Relaxed structures: ZrBr2I2

In ZrBr2I2, one Zr atom in 6 was replaced by V or Ta. All runs used one cell of 30 atoms, in which the atoms and the lattice relaxed.

ZrBr2I2 (P-1), relaxed in r2SCAN+D3(BJ):
{"group": "P-1", "cell": {"a": 7.017, "b": 7.697, "c": 7.699, "alpha": 62.51, "beta": 89.6, "gamma": 89.59}, "sites": [["Br", "2i", 0.1037, 0.7547, 0.491], ["Br", "2i", 0.3964, 0.5089, 0.2453], ["I", "2i", 0.0818, 0.2435, 0.0036], ["I", "2i", 0.4181, 0.9965, 0.7565], ["Zr", "2i", 0.25, 0.8316, 0.1684]]}

ZrBr2I2 (started in P-1), relaxed in rVV10 (doubtful: it relaxed to a cell whose proportions differ from the given one's by over 8%):
{"group": "C2/c", "cell": {"a": 13.028, "b": 7.938, "c": 7.015, "beta": 90.19}, "sites": [["Br", "8f", 0.1255, 0.3739, 0.4004], ["I", "8f", 0.1263, 0.1229, 0.9144], ["Zr", "4e", 0, 0.1725, 0.25]]}

V substituting for Zr in ZrBr2I2 (P-1), 1 in 6, spin-polarized, relaxed in r2SCAN+D3(BJ):
30
Lattice="6.4756 3.9689 6.9771 -6.6283 3.9682 6.9689 -0.077 -7.9411 6.9753" pbc="T T T"
I -1.686 0.964 4.059
Zr -0.049 -1.33 5.257
Br 1.565 -2.945 6.243
I 1.474 0.951 6.514
I -1.65 -0.885 7.596
I 4.847 3.012 7.565
Br -1.692 -4.993 7.675
Br -1.587 2.826 7.768
Zr -0.098 -6.584 8.728
V -0.096 1.319 8.72
Br 1.396 2.823 9.673
Br 1.505 -4.986 9.758
Br -5.046 -1.038 9.758
I 1.47 -0.884 9.84
I -5.017 3.046 9.918
I -1.668 0.94 10.92
I 4.802 -3.013 11.033
Br -1.739 -2.953 11.174
Br 4.784 1.062 11.22
Br -1.755 4.991 11.187
Zr -0.132 -1.339 12.175
Zr -0.142 6.59 12.204
Br 1.493 -2.927 13.197
Br 1.473 4.998 13.23
I -5.064 -3.031 13.38
I 1.492 0.965 13.374
I -1.798 -0.941 14.482
Br -1.775 2.938 14.646
Zr -0.17 1.347 15.681
I 1.421 -0.983 16.845

V substituting for Zr in ZrBr2I2 (P-1), 1 in 6, spin-polarized, relaxed in rVV10 (doubtful: it relaxed to a cell whose proportions differ from the given one's by over 8%):
30
Lattice="6.4311 3.9449 6.9983 -6.5412 3.9437 6.9519 -0.0561 -7.892 6.9771" pbc="T T T"
I -1.698 0.976 4.079
Zr -0.031 -1.353 5.256
Br 1.609 -2.97 6.269
I 1.51 0.972 6.491
Br -1.681 -4.916 7.645
I -1.648 -0.9 7.613
I 4.781 2.972 7.61
Br -1.58 2.865 7.742
Zr -0.072 -6.514 8.73
V -0.071 1.354 8.722
Br 1.439 2.862 9.704
Br 1.55 -4.914 9.795
Br -4.935 -0.992 9.774
I 1.524 -0.898 9.826
I -4.902 3.002 9.874
I -1.652 0.958 10.948
Br -1.722 -2.979 11.147
I 4.75 -2.97 11.077
Br 4.745 1.011 11.197
Br -1.747 4.917 11.167
Zr -0.094 -1.362 12.179
Zr -0.109 6.519 12.21
Br 1.544 -2.955 13.242
I -4.937 -2.994 13.343
Br 1.527 4.925 13.268
I 1.557 0.981 13.358
I -1.77 -0.966 14.513
Br -1.747 2.955 14.614
Zr -0.121 1.366 15.685
I 1.488 -1.007 16.829

Ta substituting for Zr in ZrBr2I2 (P-1), 1 in 6, spin-polarized, relaxed in r2SCAN+D3(BJ):
30
Lattice="6.4878 3.9706 7.0053 -6.6434 3.9715 6.9985 -0.0769 -7.9488 7.0057" pbc="T T T"
I -1.687 0.949 4.07
Zr -0.009 -1.314 5.268
Br 1.605 -2.9 6.293
I 1.491 1.049 6.428
I -1.655 -0.961 7.624
I 4.854 3.008 7.581
Br -1.712 -5.014 7.715
Br -1.688 2.778 7.723
Zr -0.11 -6.605 8.758
Ta -0.093 1.244 8.755
Br 1.492 -5.003 9.784
Br -5.043 -1.04 9.793
Br 1.502 2.777 9.782
I 1.474 -0.958 9.889
I -5.034 3.032 9.931
I 4.821 -3.01 11.081
I -1.682 1.046 11.076
Br -1.783 -2.909 11.211
Br -1.756 5.016 11.215
Br 4.851 1.051 11.28
Zr -0.178 -1.315 12.24
Zr -0.143 6.599 12.252
Br 1.445 -2.913 13.25
Br 1.463 4.997 13.275
I -5.089 -3.024 13.437
I 1.487 0.957 13.438
I -1.804 -0.947 14.573
Br -1.772 2.944 14.737
Zr -0.164 1.346 15.758
I 1.426 -0.979 16.926

Ta substituting for Zr in ZrBr2I2 (P-1), 1 in 6, spin-polarized, relaxed in rVV10 (doubtful: it relaxed to a cell whose proportions differ from the given one's by over 8%):
30
Lattice="6.4408 3.9457 7.016 -6.5581 3.9471 6.9745 -0.0574 -7.8979 6.9982" pbc="T T T"
I -1.698 0.97 4.092
Zr 0.004 -1.333 5.266
Br 1.632 -2.925 6.329
I 1.532 1.072 6.393
I -1.665 -0.975 7.641
I 4.786 2.966 7.616
Br -1.704 -4.939 7.672
Br -1.677 2.811 7.688
Zr -0.085 -6.535 8.749
Ta -0.07 1.258 8.749
Br 1.538 -4.931 9.808
Br -4.933 -0.991 9.799
Br 1.539 2.81 9.801
I 1.538 -0.97 9.856
I -4.923 2.986 9.881
I 4.764 -2.967 11.112
I -1.678 1.069 11.095
Br -1.759 -2.933 11.156
Br 4.801 1.005 11.246
Br -1.743 4.943 11.17
Zr -0.141 -1.334 12.221
Zr -0.11 6.528 12.241
Br 1.493 -2.935 13.279
Br 1.515 4.923 13.296
I -4.963 -2.983 13.382
I 1.545 0.98 13.398
I -1.778 -0.971 14.581
Br -1.751 2.964 14.688
Zr -0.12 1.364 15.742
I 1.492 -1.001 16.884
